Relaxed point defects in Ba2ZrO4 (I4/mmm)

Each is one defect in a periodic cell, named by the atoms that it adds and removes. Nearby atoms may have rearranged, and its site needn't be the most stable one. Unless it was free, the lattice is the bulk crystal's, which may come from another functional.

O in place of one Zr atom (Ba18O37Zr8, charge -2), loosely relaxed in r2SCAN:
63
Lattice="-6.2941 -6.2941 -6.7369 -6.2941 6.2941 -6.7369 6.2941 -6.2941 -6.7369" pbc="T T T"
O -4.304 -4.25 -15.644
O -8.318 -4.183 -15.592
Ba -2.059 -6.295 -15.511
Ba -6.293 -2.126 -15.469
Ba -1.863 -10.656 -15.402
Ba -10.664 -1.879 -15.386
Ba -1.873 -1.932 -15.422
Zr -4.18 -8.391 -13.563
O -2.107 -8.316 -13.553
O -4.199 -6.289 -13.531
O -2.097 -4.265 -13.547
Zr -8.399 -4.179 -13.493
O -6.277 -4.174 -13.474
Zr -4.17 -4.191 -13.544
O -8.346 -2.104 -13.494
O -4.116 -2.091 -13.508
Zr -8.382 -0.006 -13.471
O 0.006 -10.346 -13.419
Zr -4.204 0.001 -13.445
O -10.342 -0.013 -13.323
O -2.007 0.097 -13.159
O -0.663 -0.262 -12.571
Ba -6.268 -6.305 -11.646
Ba -2.129 -10.301 -11.484
Ba -2.109 -6.288 -11.514
Ba -2.113 -2.233 -11.479
Ba -6.281 -2.129 -11.486
O -4.177 -8.369 -11.424
O -4.141 -4.19 -11.405
O -0.029 -4.229 -11.354
O -8.415 -4.141 -11.374
O -8.143 -0.023 -11.369
O -4.297 -0.013 -11.369
O -0.04 -8.297 -11.334
O -0.507 0.156 -11.168
O -6.293 -6.27 -9.202
O -2.101 -6.279 -8.864
O -6.241 -2.09 -8.882
O -2.028 -2.11 -8.857
O 1.979 -2.019 -8.928
O -6.264 1.981 -8.911
O 2.424 -6.294 -8.797
Ba -0.011 -4.176 -8.733
Ba -4.187 -0.006 -8.74
Ba -0.042 -0.001 -8.657
Ba -4.41 -4.425 -8.621
O 0.098 -6.307 -6.883
O -6.207 4.019 -6.858
O 2.151 -4.197 -6.777
Zr -6.29 -2.092 -6.761
O 0.013 -2.122 -6.769
O -6.237 -0.01 -6.76
O -2.085 -0.005 -6.76
Zr -6.284 2.074 -6.782
O -2.046 -4.2 -6.73
O -4.172 -2.08 -6.71
Zr -2.109 -2.132 -6.747
O -4.165 2.029 -6.729
Ba -4.329 -4.274 -4.867
Ba -4.257 4.191 -4.879
Ba 0.014 -4.183 -4.759
Ba -4.148 -0.01 -4.742
O -2.065 -2.101 -4.636

O in place of one Zr atom (Ba18O37Zr8, charge -4), loosely relaxed in r2SCAN:
63
Lattice="-6.2941 -6.2941 -6.7369 -6.2941 6.2941 -6.7369 6.2941 -6.2941 -6.7369" pbc="T T T"
O -6.292 -6.29 -17.706
O -8.371 -4.208 -15.583
O -4.22 -4.211 -15.581
Ba -6.292 -2.113 -15.453
Ba -2.111 -6.297 -15.446
Ba -1.884 -10.701 -15.321
Ba -1.885 -1.883 -15.324
O -2.1 -8.362 -13.471
O -4.141 -6.296 -13.503
Zr -4.157 -4.158 -13.471
O -2.099 -4.228 -13.483
O -6.294 -4.142 -13.497
O -8.375 -2.1 -13.481
O -4.213 -2.102 -13.475
Zr 0.001 -8.384 -13.442
Zr 0 -4.207 -13.444
Zr -8.382 -0.001 -13.447
Zr -4.204 -0.002 -13.444
O 0.001 -10.336 -13.318
O 0.001 -2.256 -13.303
O -10.333 -0.002 -13.302
O -2.252 -0.001 -13.314
Ba -2.132 -6.293 -11.467
Ba -6.295 -2.132 -11.461
Ba -10.665 -1.921 -11.527
Ba -1.919 -1.911 -11.529
O -4.22 -4.234 -11.373
O 0.003 -8.222 -11.315
O 0 -4.373 -11.314
O -8.214 -0.001 -11.313
O -4.37 -0.005 -11.312
O -6.328 -6.252 -9.549
O -2.176 -6.291 -8.852
O 2.17 -6.289 -8.85
O -6.297 -2.172 -8.852
O -6.295 2.184 -8.853
O -2.078 -2.088 -8.844
O 2.083 -2.093 -8.842
Ba 0.002 -4.183 -8.713
Ba -4.181 -0.002 -8.712
Ba -4.415 -4.407 -8.586
Ba -0.001 0 -8.584
Ba -4.402 4.4 -8.59
O -6.292 -0.001 -6.857
O 0.001 -6.297 -6.848
O 0.001 -2.154 -6.766
O -2.152 0 -6.762
O -4.195 2.068 -6.751
O -2.079 -4.195 -6.736
O 2.08 -4.195 -6.728
O -4.192 -2.068 -6.742
Zr -2.134 -2.138 -6.734
Zr 2.136 -2.138 -6.732
Zr -2.136 2.137 -6.734
Ba 0.005 -0.007 -5.114
Ba -4.381 -4.377 -4.793
Ba 4.386 -4.388 -4.794
Ba -0.001 -4.166 -4.726
Ba -4.159 0.001 -4.726
O -2.06 -2.068 -4.636
O 2.06 -2.06 -4.631
O -2.081 2.076 -4.637
O 0.024 -0.029 -1.349

O in place of one Zr atom (Ba18O37Zr8, charge -6), relaxed in r2SCAN:
63
Lattice="-6.2941 -6.2941 -6.7369 -6.2941 6.2941 -6.7369 6.2941 -6.2941 -6.7369" pbc="T T T"
O -6.475 -5.649 -17.775
O -3.651 -8.381 -15.577
O -4.175 -4.159 -15.631
Ba -6.287 -6.28 -15.471
Ba -2.072 -6.241 -15.518
Ba -6.282 -2.085 -15.519
Ba -1.888 -10.614 -15.437
Ba -1.858 -1.867 -15.409
Zr -4.158 -8.385 -13.6
O -4.181 -6.275 -13.581
Zr -8.41 -4.15 -13.55
O -6.295 -4.116 -13.561
O -2.101 -4.237 -13.505
Zr -4.157 -4.134 -13.531
O -8.347 -2.085 -13.53
O -4.2 -2.079 -13.504
O 0.015 -2.236 -13.4
O -10.369 0.002 -13.438
O -2.075 -8.302 -13.34
Ba -6.288 -6.294 -11.715
Ba -2.056 -10.482 -11.601
Ba -6.278 -2.085 -11.55
Ba -2.162 -6.285 -11.523
O -0.008 -4.724 -11.484
Ba -10.538 -1.989 -11.517
Ba -1.813 -1.703 -11.547
O -0.015 -8.232 -11.37
O -4.286 -4.261 -11.434
O -8.356 -4.196 -11.421
O -8.255 0.038 -11.383
O -4.302 0.111 -11.411
O 0.089 -2.111 -10.108
O -2.146 -6.288 -8.913
O 2.069 -6.338 -8.935
Ba -0.047 -4.18 -8.887
O -6.266 -2.115 -8.948
O -6.287 2.226 -8.931
O -2.214 2.184 -8.887
O -2.538 -2.101 -8.826
Ba -4.186 0.031 -8.792
Ba -4.393 -4.342 -8.705
Ba -4.408 4.401 -8.649
O -6.254 0.004 -7.087
O 2.033 -4.163 -6.86
O -6.289 -4.016 -6.857
O 0.003 -2.109 -6.92
O -0.003 -6.358 -6.826
Zr -2.106 -6.271 -6.774
Zr 2.097 -6.256 -6.809
O 4.063 -6.217 -6.818
O -2.058 -4.177 -6.793
Zr -6.293 -2.059 -6.768
Zr -2.145 -2.111 -6.819
O -2.111 0.02 -6.838
Zr -6.291 2.087 -6.744
O -4.187 2.082 -6.722
O -4.205 -2.049 -6.572
Ba -4.435 -4.332 -4.885
Ba -0.001 -4.111 -4.82
Ba -4.155 -0.007 -4.788
O 2.023 -2.069 -4.714
O -1.978 -2.03 -4.683
O 0.023 -0.04 -2.547

O in place of one Zr atom (Ba18O37Zr8, charge -1, atomic moments summing to 0.9 μB), loosely relaxed in r2SCAN:
63
Lattice="-6.2941 -6.2941 -6.7369 -6.2941 6.2941 -6.7369 6.2941 -6.2941 -6.7369" pbc="T T T"
O -4.297 -4.266 -15.653
O -8.309 -4.227 -15.613
Ba -2.071 -6.298 -15.499
Ba -6.307 -2.12 -15.474
Ba -1.88 -10.641 -15.425
Ba -1.915 -1.979 -15.441
Zr -4.177 -8.395 -13.542
O -2.109 -8.302 -13.537
O -4.223 -6.297 -13.529
O -2.109 -4.262 -13.532
Zr -8.401 -4.174 -13.503
O -6.284 -4.179 -13.495
Zr -4.186 -4.206 -13.548
O -8.34 -2.102 -13.5
O -4.119 -2.091 -13.507
Zr -8.407 -0.004 -13.466
Zr -4.239 -0.007 -13.453
O -0.017 -10.328 -13.403
O -0.039 -2.206 -13.404
O -10.359 -0.016 -13.301
O -1.856 -0.018 -13.179
O -0.508 -0.143 -12.776
Ba -6.281 -6.294 -11.624
Ba -2.13 -10.322 -11.484
Ba -2.119 -6.301 -11.49
Ba -2.174 -2.285 -11.464
Ba -6.298 -2.143 -11.483
O -4.163 -8.396 -11.404
O -4.175 -4.195 -11.406
O -8.404 -4.15 -11.385
O -8.164 -0.004 -11.361
O -4.187 -0.003 -11.379
O -0.4 -0.045 -11.373
O -0.019 -8.27 -11.336
O -0.012 -4.271 -11.338
O -2.108 -6.292 -8.853
O -6.26 -2.065 -8.879
O -2.021 -2.076 -8.867
O 2.004 -2.04 -8.908
O -6.258 2.116 -8.869
O 2.407 -6.294 -8.787
Ba -0.013 -4.176 -8.733
Ba -4.188 -0.001 -8.737
Ba -0.042 -0.014 -8.668
Ba -4.432 -4.435 -8.625
Ba -4.411 4.411 -8.635
O 0.097 -6.287 -6.845
O -2.069 -4.196 -6.756
O 2.204 -4.214 -6.765
Zr -6.292 -2.083 -6.755
Zr -2.114 -2.125 -6.758
O 0.013 -2.126 -6.754
O -6.251 0.037 -6.769
O -2.095 0.002 -6.756
O -4.181 2.11 -6.751
O -4.177 -2.064 -6.743
Zr -6.293 2.073 -6.746
Ba -4.251 -4.2 -4.853
Ba -4.214 4.181 -4.832
Ba -0.003 -4.158 -4.748
Ba -4.162 0.001 -4.737
O -2.099 -2.134 -4.646
O -0.03 -0.014 -2.446

O in place of one Zr atom (Ba18O37Zr8, charge -3, atomic moments summing to 0.9 μB), loosely relaxed in r2SCAN:
63
Lattice="-6.2941 -6.2941 -6.7369 -6.2941 6.2941 -6.7369 6.2941 -6.2941 -6.7369" pbc="T T T"
O -5.779 -5.791 -17.73
O -4.14 -4.14 -15.601
Ba -2.096 -6.31 -15.507
Ba -6.303 -2.099 -15.511
Ba -10.574 -2.006 -15.429
Ba -1.996 -1.99 -15.397
Ba -6.289 -6.29 -15.313
O -2.104 -8.375 -13.491
O -4.19 -6.301 -13.514
O -6.297 -4.202 -13.506
Zr -4.195 -4.197 -13.53
O -2.116 -4.247 -13.497
O -8.38 -2.109 -13.5
O -4.229 -2.122 -13.504
Ba -2.178 -2.183 -11.575
Ba -2.093 -6.323 -11.529
Ba -6.318 -2.094 -11.525
O 0.025 -8.359 -11.391
O -4.227 -4.228 -11.385
O -0.029 -4.236 -11.391
O -8.331 0.021 -11.387
O -4.245 -0.04 -11.388
O -0.506 -0.513 -10.999
O -2.039 -6.298 -8.924
O 2.031 -6.294 -8.925
O -2.171 -2.177 -8.862
O 2.097 -2.105 -8.874
O -6.299 -2.024 -8.923
O -6.294 2.009 -8.922
O -2.087 2.086 -8.876
Ba 0.016 -4.201 -8.771
Ba -4.196 0.009 -8.771
Ba -4.295 -4.304 -8.663
Ba 4.281 -4.284 -8.696
O 4.076 -6.301 -6.863
O -6.278 -4.079 -6.87
O -6.299 4.074 -6.877
O -4.069 -6.282 -6.845
Zr -2.102 -6.286 -6.778
O 0.004 -6.304 -6.809
Zr 2.109 -6.305 -6.778
O -2.05 -4.178 -6.758
O 2.08 -4.192 -6.755
Zr -6.284 -2.109 -6.783
Zr -2.095 -2.1 -6.793
O 0.004 -2.092 -6.782
Zr 2.131 -2.134 -6.758
O -4.175 -2.049 -6.754
O -6.295 -0.003 -6.789
O -2.099 0 -6.78
Zr -6.302 2.104 -6.787
O -4.189 2.071 -6.765
Zr -2.129 2.13 -6.76
Ba 4.485 -4.484 -4.913
Ba 0 -0.002 -4.899
Ba -4.475 4.47 -4.909
Ba 0.029 -4.201 -4.785
Ba -4.114 -4.118 -4.84
Ba -4.197 0.03 -4.791
O 2.017 -2.027 -4.651
O -2.035 2.024 -4.652
O -2.057 -2.067 -4.647
O -0.003 0.002 -2.449

O in place of one Zr atom (Ba18O37Zr8, charge -5, atomic moments summing to 0.9 μB), loosely relaxed in r2SCAN:
63
Lattice="-6.2941 -6.2941 -6.7369 -6.2941 6.2941 -6.7369 6.2941 -6.2941 -6.7369" pbc="T T T"
O -6.347 -6.068 -17.864
O -8.35 -4.21 -15.651
O -4.265 -4.211 -15.651
O -3.746 -8.445 -15.563
Ba -2.088 -6.29 -15.511
Ba -6.284 -2.061 -15.508
Ba -1.902 -10.603 -15.432
Ba -6.303 -6.184 -15.367
Ba -10.715 -1.856 -15.405
Ba -1.862 -1.846 -15.415
Zr -4.151 -8.385 -13.55
O -4.165 -6.271 -13.561
O -8.358 -2.071 -13.59
O -4.22 -2.072 -13.569
O -2.105 -4.213 -13.544
Zr -8.418 -4.131 -13.544
O -6.295 -4.094 -13.497
Zr -4.165 -4.131 -13.541
O 0 -2.22 -13.46
O -2.078 -8.333 -13.329
Ba -6.287 -6.278 -11.708
Ba -1.994 -10.593 -11.626
Ba -10.56 -1.928 -11.611
Ba -1.978 -1.875 -11.618
Ba -2.123 -6.266 -11.534
O -0.002 -4.569 -11.468
Ba -6.289 -2.076 -11.547
O -8.37 -4.184 -11.436
O -4.23 -4.21 -11.441
O -8.301 0.002 -11.39
O -4.278 0.03 -11.398
O -0.009 -8.252 -11.347
O 0.025 -1.878 -10.167
O -6.281 -6.303 -9.28
O 2.07 -6.253 -8.934
O -2.092 -6.219 -8.927
Ba -0.022 -4.08 -8.878
O -6.283 -2.133 -8.91
O -6.289 2.162 -8.942
O -2.517 -2.153 -8.817
Ba -4.193 0 -8.778
Ba -4.389 -4.317 -8.697
O -6.277 -0.003 -7
O 0.003 -2.076 -6.936
O -4.065 -6.256 -6.757
O -0.001 -6.32 -6.807
Zr -2.091 -6.249 -6.805
Zr 2.091 -6.246 -6.816
O 4.064 -6.238 -6.786
O 2.04 -4.161 -6.777
Zr -2.144 -2.094 -6.796
O -2.132 0.026 -6.814
Zr -6.293 2.104 -6.791
O -4.186 2.095 -6.796
O -2.045 -4.163 -6.744
O -6.295 -4.049 -6.742
Zr -6.292 -2.077 -6.737
O -4.208 -2.053 -6.568
Ba -4.337 -4.332 -4.894
Ba 0.008 -4.122 -4.813
Ba -4.176 0.031 -4.797
O 2.008 -2.067 -4.675
O -1.97 -2.042 -4.669

O in place of one Zr atom (Ba18O37Zr8, charge +1, atomic moments summing to 0.8 μB), loosely relaxed in r2SCAN:
63
Lattice="-6.2941 -6.2941 -6.7369 -6.2941 6.2941 -6.7369 6.2941 -6.2941 -6.7369" pbc="T T T"
O -4.164 -8.382 -15.591
O -8.384 -4.196 -15.579
O -4.201 -4.2 -15.58
Ba -2.125 -6.318 -15.481
Ba -10.331 -2.187 -15.495
Ba -2.261 -2.184 -15.497
Ba -6.292 -2.119 -15.482
Ba -2.077 -10.507 -15.386
Ba -6.294 -6.286 -15.364
Zr -4.182 -8.404 -13.479
O -2.105 -8.345 -13.47
O -4.197 -6.287 -13.478
O -6.294 -4.257 -13.463
O -2.087 -4.084 -13.473
O -8.316 -2.11 -13.453
O -4.272 -2.11 -13.452
O -10.389 -0.048 -13.514
O -2.2 -0.047 -13.51
O 0 -6.214 -13.415
Zr -8.382 -4.198 -13.44
Zr -4.205 -4.199 -13.441
O -6.294 0.027 -13.428
Ba -1.997 -10.589 -11.587
Ba -2.128 -6.32 -11.485
Ba -6.295 -2.106 -11.468
Ba -10.493 -2.039 -11.519
Ba -2.093 -2.04 -11.519
O -0.001 -8.352 -11.359
O -4.216 -8.345 -11.364
O 0.002 -3.88 -11.448
O -8.394 0.028 -11.369
O -4.198 0.026 -11.369
O -4.233 -4.256 -11.331
O -0.001 -0.021 -11.117
O -2.019 -6.305 -8.866
O 2.021 -6.302 -8.866
O -2.128 -2.086 -8.854
O -6.29 -1.979 -8.854
Ba -0.001 -4.157 -8.775
O -6.294 2.198 -8.83
Ba -4.168 -0.021 -8.743
Ba -4.215 -4.213 -8.65
O -6.295 4.51 -6.932
Zr -2.078 -6.298 -6.756
Zr 2.078 -6.298 -6.756
O -2.094 -4.189 -6.755
O 2.094 -4.189 -6.756
O -6.293 -4.094 -6.798
O 0.001 -2.051 -6.754
Zr -6.293 2.028 -6.767
Zr -6.293 -2.129 -6.735
Zr -2.111 -2.11 -6.742
O -4.187 -2.049 -6.732
O -2.096 0.008 -6.742
O -4.206 2.209 -6.734
Ba -4.297 -4.296 -4.851
Ba 0.001 -0.041 -4.812
Ba 0.002 -4.17 -4.743
Ba -4.165 -0.027 -4.747
O -2.075 -2.049 -4.628
O -2.061 2.036 -4.593
O -0.003 -0.365 -2
O 0 -0.467 -0.608

Ba in place of one O atom (Ba19O35Zr9, charge +2), relaxed in r2SCAN:
63
Lattice="-6.2941 -6.2941 -6.7369 -6.2941 6.2941 -6.7369 6.2941 -6.2941 -6.7369" pbc="T T T"
O -8.356 -3.975 -15.699
O -4.116 -8.39 -15.583
O -4.116 -4.202 -15.583
Ba -2.094 -10.463 -15.524
Ba -2.117 -6.296 -15.466
Ba -10.457 -2.086 -15.471
Ba -6.25 -2.081 -15.46
Ba -2.094 -2.127 -15.526
Ba -5.796 -6.295 -15.327
O -2.072 -8.334 -13.507
O -2.073 -4.256 -13.508
O -6.26 -4.21 -13.532
Zr -4.176 -4.175 -13.467
O -8.378 -2.112 -13.471
O -4.135 -2.101 -13.454
O 0.01 -10.497 -13.449
O -4.115 -6.295 -13.435
O -0.058 -6.295 -13.447
O 0.011 -2.093 -13.45
O -10.516 0 -13.392
Zr -4.131 0 -13.416
O -2.046 -0.004 -13.049
Ba -2.038 -10.049 -11.626
Ba -2.038 -2.542 -11.628
Ba -2.081 -6.293 -11.496
Ba -10.4 -2.143 -11.527
Ba -6.306 -2.111 -11.536
O -4.18 -8.353 -11.374
O 0.048 -8.348 -11.384
O -4.182 -4.231 -11.374
O 0.05 -4.239 -11.385
O -8.333 0.002 -11.376
O -4.388 -0.001 -11.288
Ba -2.095 0.004 -10.037
O -2.062 -2.316 -8.963
O -6.346 -2.118 -8.859
O -6.35 2.118 -8.86
O -2.15 -6.297 -8.843
O 2.294 -6.293 -8.777
Ba -4.162 -4.21 -8.732
Ba 0.043 -4.215 -8.725
Ba -4.773 0 -8.695
O -2.042 0 -7.152
O 0.04 -6.293 -6.79
O -4.183 -2.052 -6.825
Zr -2.078 -2.071 -6.848
O 0.034 -2.086 -6.795
O -4.183 2.05 -6.827
Zr -2.078 2.072 -6.847
Zr -2.072 -6.294 -6.746
O -2.084 -4.182 -6.735
O 2.159 -4.194 -6.714
Zr -6.261 -2.112 -6.742
Zr 2.118 -2.12 -6.73
Zr -6.261 2.111 -6.743
Ba -0.013 -4.182 -4.798
Ba -4.107 -4.149 -4.789
Ba -4.159 0 -4.76
Ba -0.005 0 -4.776
O -2.089 -1.962 -4.74
O -2.091 1.964 -4.739
O -0.114 0 -2.074
Zr -0.012 -0.001 -0.054

Ba in place of one O atom (Ba19O35Zr9, charge +4), loosely relaxed in r2SCAN:
63
Lattice="-6.2941 -6.2941 -6.7369 -6.2941 6.2941 -6.7369 6.2941 -6.2941 -6.7369" pbc="T T T"
O -8.345 -4.023 -15.721
O -4.171 -8.366 -15.631
O -4.168 -4.219 -15.63
Ba -2.108 -10.422 -15.546
Ba -2.081 -6.293 -15.477
Ba -2.107 -2.163 -15.546
Ba -10.446 -2.099 -15.477
Ba -6.246 -2.065 -15.458
Ba -5.782 -6.292 -15.344
O -6.263 -4.244 -13.556
O -2.082 -8.32 -13.547
O -4.155 -6.294 -13.481
O -2.083 -4.27 -13.546
Zr -4.185 -4.181 -13.499
O -8.368 -2.112 -13.501
O -4.114 -2.102 -13.458
O -0.049 -6.295 -13.441
Zr -4.111 0 -13.406
O 0.002 -10.527 -13.344
O 0.002 -2.064 -13.347
O -10.578 -0.001 -13.273
O -1.952 -0.001 -12.822
Ba -2.107 -9.954 -11.599
Ba -2.105 -2.635 -11.601
Ba -10.326 -2.222 -11.554
Ba -6.288 -6.296 -11.525
Ba -2.09 -6.296 -11.499
Ba -6.296 -2.114 -11.524
O -4.194 -8.335 -11.404
O 0.027 -8.349 -11.375
O -4.194 -4.253 -11.403
O 0.031 -4.243 -11.377
O -8.336 0.001 -11.386
O -4.389 -0.001 -11.268
Ba -2.183 0.001 -10.115
O -2.052 -2.268 -8.985
O -2.219 -6.295 -8.826
O -6.311 -2.152 -8.839
O -6.315 2.15 -8.839
O 2.409 -6.291 -8.729
Ba -4.152 -4.194 -8.739
Ba 0.049 -4.226 -8.723
Ba -4.735 0 -8.62
O -2.049 0 -7.159
Zr -2.068 -2.064 -6.854
Zr -2.069 2.064 -6.852
O 0.065 -6.294 -6.805
O -2.074 -4.182 -6.765
O -4.181 -2.059 -6.813
O 0.031 -2.05 -6.82
Zr 2.109 -2.113 -6.763
O -4.182 2.058 -6.814
Zr -2.06 -6.294 -6.741
O 2.181 -4.192 -6.721
Zr -6.263 -2.118 -6.732
Zr -6.263 2.116 -6.734
Ba -0.002 -4.182 -4.787
Ba -4.03 -4.074 -4.817
O -2.108 -2.003 -4.749
Ba -4.158 -0.002 -4.736
O -2.11 2.002 -4.748
O -0.141 0 -2.104
Zr -0.017 -0.001 -0.168

Ba in place of one O atom (Ba19O35Zr9, charge -2), loosely relaxed in r2SCAN:
63
Lattice="-6.2941 -6.2941 -6.7369 -6.2941 6.2941 -6.7369 6.2941 -6.2941 -6.7369" pbc="T T T"
Ba -2.141 -10.445 -15.46
O -4.128 -8.425 -15.496
Ba -2.132 -6.295 -15.482
O -4.127 -4.164 -15.497
Ba -6.313 -2.127 -15.489
Ba -2.141 -2.143 -15.459
Ba -6.232 -6.295 -15.055
O -8.388 -2.093 -13.451
O -4.225 -2.095 -13.487
O -2.105 -8.368 -13.446
O -6.308 -4.178 -13.381
Zr -4.182 -4.171 -13.418
O -2.106 -4.221 -13.446
O -4.183 -6.294 -13.323
Ba -2.039 -6.295 -11.495
Ba -6.307 -2.035 -11.495
O -0.016 -8.335 -11.389
O -0.019 -4.258 -11.39
Ba -2.182 -2.166 -11.402
O -8.349 0.001 -11.383
O -4.269 -0.002 -11.404
O -4.173 -4.115 -11.321
Ba -0.034 0.003 -11.175
O -6.274 -6.292 -9.017
O -1.999 -6.289 -8.894
O 1.94 -6.293 -8.909
O -6.315 -1.988 -8.896
O -6.317 1.987 -8.895
Ba -0.018 -4.166 -8.753
O -2.21 -2.201 -8.767
Ba -4.164 0.001 -8.756
O -2.212 2.202 -8.768
Ba -4.18 -4.173 -8.716
Ba -4.18 4.174 -8.715
O -4.147 -6.296 -6.967
O 4.115 -6.297 -7.02
O -6.312 -4.136 -6.957
O -6.312 4.135 -6.96
Zr -2.113 -6.294 -6.769
O -0.016 -6.295 -6.771
Zr 2.081 -6.295 -6.793
Zr -6.302 -2.098 -6.775
O -6.304 0 -6.763
Zr -6.303 2.097 -6.775
O -2.095 -4.202 -6.711
O 2.072 -4.201 -6.748
O -4.215 -2.075 -6.713
Zr -2.132 -2.122 -6.703
Zr 2.113 -2.124 -6.681
O -2.127 0 -6.682
O -4.215 2.077 -6.714
Zr -2.131 2.121 -6.704
O -0.013 -2.118 -6.644
Ba -0.011 -4.26 -4.757
Ba -4.263 0.001 -4.766
Ba -4.15 -4.135 -4.666
Ba 4.112 -4.13 -4.666
Ba -0.038 -0.002 -4.749
Ba -4.149 4.133 -4.665
O 2.124 -2.18 -4.583
O -2.155 -2.118 -4.591
O -2.155 2.121 -4.592
Zr -0.019 -0.001 -0.241

Ba in place of one O atom (Ba19O35Zr9, charge +3, atomic moments summing to 0.3 μB), loosely relaxed in r2SCAN:
63
Lattice="-6.2941 -6.2941 -6.7369 -6.2941 6.2941 -6.7369 6.2941 -6.2941 -6.7369" pbc="T T T"
O -8.353 -4.003 -15.71
O -4.142 -8.381 -15.607
O -4.142 -4.206 -15.606
Ba -2.108 -10.44 -15.535
Ba -2.091 -6.294 -15.47
Ba -10.45 -2.092 -15.473
Ba -6.247 -2.071 -15.457
Ba -2.108 -2.147 -15.535
Ba -5.789 -6.293 -15.326
O -2.077 -8.326 -13.53
O -4.129 -6.294 -13.451
O -2.078 -4.262 -13.53
O -6.262 -4.227 -13.537
Zr -4.182 -4.179 -13.484
O -8.371 -2.112 -13.487
O -4.127 -2.102 -13.455
O 0 -10.508 -13.408
O -0.047 -6.295 -13.446
O 0 -2.082 -13.41
O -10.541 0 -13.362
Zr -4.117 0 -13.411
O -2.015 -0.002 -12.94
Ba -2.078 -9.99 -11.611
Ba -2.077 -2.599 -11.611
Ba -6.291 -6.295 -11.516
Ba -2.081 -6.295 -11.499
Ba -10.372 -2.172 -11.544
Ba -6.298 -2.106 -11.527
O 0.036 -8.352 -11.38
O -4.179 -8.347 -11.388
O -4.18 -4.24 -11.388
O 0.038 -4.238 -11.382
O -8.347 0.001 -11.382
O -4.382 -0.001 -11.277
Ba -2.125 -0.001 -10.088
O -2.059 -2.289 -8.973
O -6.325 -2.129 -8.85
O -6.328 2.128 -8.851
O -2.172 -6.296 -8.839
O 2.345 -6.292 -8.755
Ba -4.156 -4.202 -8.735
Ba 0.048 -4.222 -8.721
Ba -4.732 0 -8.655
O -2.05 0 -7.151
O 0.05 -6.294 -6.792
O -2.077 -4.182 -6.75
O -4.182 -2.06 -6.814
Zr -2.073 -2.069 -6.845
O 0.032 -2.067 -6.801
O -4.182 2.058 -6.816
Zr -2.073 2.069 -6.845
Zr -2.068 -6.294 -6.747
O 2.168 -4.192 -6.718
Zr -6.261 -2.112 -6.741
Zr 2.112 -2.115 -6.748
Zr -6.262 2.111 -6.742
Ba -0.004 -4.19 -4.79
Ba -4.077 -4.124 -4.807
O -2.099 -1.983 -4.741
Ba -4.158 -0.001 -4.746
O -2.101 1.983 -4.741
O -0.144 -0.001 -2.077
Zr -0.018 -0.001 -0.108

Ba in place of one O atom (Ba19O35Zr9, charge +1, atomic moments summing to 0.6 μB), relaxed in r2SCAN:
63
Lattice="-6.2941 -6.2941 -6.7369 -6.2941 6.2941 -6.7369 6.2941 -6.2941 -6.7369" pbc="T T T"
O -8.431 -3.894 -15.667
O -4.072 -8.418 -15.59
O -4.073 -4.173 -15.59
Ba -2.094 -10.474 -15.52
Ba -2.085 -6.295 -15.467
Ba -10.466 -2.083 -15.464
Ba -6.259 -2.097 -15.464
Ba -2.095 -2.116 -15.52
Ba -5.738 -6.294 -15.37
O -6.264 -4.193 -13.553
Zr -4.175 -8.409 -13.473
O -2.07 -8.328 -13.5
O -0.052 -6.295 -13.472
O -2.071 -4.26 -13.5
Zr -4.176 -4.18 -13.474
O -4.141 -2.101 -13.453
O -4.093 -6.294 -13.441
O -8.38 -2.104 -13.442
O -10.517 -0.001 -13.392
Zr -4.135 0 -13.402
O -2.048 -0.002 -13.023
Ba -2.039 -10.036 -11.612
Ba -2.041 -2.549 -11.611
Ba -2.079 -6.294 -11.499
Ba -10.411 -2.153 -11.524
Ba -6.301 -2.108 -11.537
O -4.206 -8.331 -11.375
O 0.051 -8.314 -11.383
O -4.207 -4.253 -11.375
O 0.051 -4.272 -11.384
O -8.327 0.002 -11.369
O -4.443 -0.003 -11.308
Ba -2.026 0.001 -10.069
O -2.139 -2.398 -8.931
O -6.343 -2.109 -8.867
O -6.345 2.107 -8.867
O -2.165 -6.297 -8.844
O 2.306 -6.293 -8.775
Ba -4.172 -4.212 -8.726
Ba 0.036 -4.198 -8.728
Ba -4.702 -0.002 -8.689
O -2.037 0 -7.19
Zr -2.077 -2.073 -6.863
Zr -2.078 2.073 -6.863
O 0.032 -6.293 -6.813
O -4.186 -2.054 -6.8
O 0.031 -2.102 -6.817
O -4.186 2.052 -6.803
Zr -2.073 -6.294 -6.74
O -6.284 -4.197 -6.725
O -2.086 -4.189 -6.706
O 2.153 -4.194 -6.713
Zr -6.262 -2.106 -6.748
Zr -6.262 2.105 -6.749
O -6.285 4.195 -6.726
Ba -0.007 -4.186 -4.8
Ba -4.117 -4.142 -4.786
Ba -4.156 0 -4.756
Ba -0.01 0.001 -4.782
O -2.082 -1.946 -4.736
O -2.084 1.947 -4.736
O -0.137 0 -2.06
Zr -0.014 -0.001 -0.025
